Relaxed structures from a DFT study of these cases:
- solid C4H9F3Si (SMILES C[Si](C)(C)C(F)(F)F); molecular crystal, 2 formula units per primitive cell
- gaseous C4H9F3Si (SMILES C[Si](C)(C)C(F)(F)F); 2 formula units per primitive cell

They can include metastable forms, forms that only their symmetry keeps from distorting, and reference structures, such as a clean host or a free molecule. Many lattices were held, and may come from another functional.

The crystal (C4H9F3Si), relaxed in rev-vdW-DF2 with the lattice free:
{"group": "P2_1/m", "cell": {"a": 6.208, "b": 9.346, "c": 6.344, "beta": 104.01}, "sites": [["C", "2e", 0.2996, 0.75, 0.4135], ["C", "2e", 0.3967, 0.25, 0.1328], ["C", "4f", 0.1547, 0.5832, 0.7669], ["F", "2e", 0.0881, 0.75, 0.2788], ["F", "4f", 0.4047, 0.6322, 0.3506], ["H", "2e", 0.3787, 0.25, 0.9557], ["H", "4f", 0.0162, 0.0816, 0.3351], ["H", "4f", 0.1457, 0.5774, 0.938], ["H", "4f", 0.2412, 0.0131, 0.7306], ["H", "4f", 0.3118, 0.1543, 0.1739], ["Si", "2e", 0.3034, 0.75, 0.7219]]}

A free molecule (4 C, 3 F, 9 H and 1 Si atoms), relaxed in rev-vdW-DF2:
17
pbc="F F F"
H 1.995 1.473 -0.314
H 0.94 1.517 -1.75
H 2.067 0.159 -1.513
H -0.504 -1.844 -1.713
H -1.871 -1.539 -0.614
H -1.522 -0.402 -1.941
H 1.428 -1.925 0.918
H -0.02 -1.616 1.906
H 1.383 -0.523 2.015
F -1.636 2.11 -0.101
F -0.333 2.056 1.675
F -2.067 0.704 1.54
C 1.389 0.854 -0.994
C -1.063 -1.056 -1.184
C 0.78 -1.133 1.325
C -1.039 1.254 0.802
Si 0.073 -0.088 -0.056
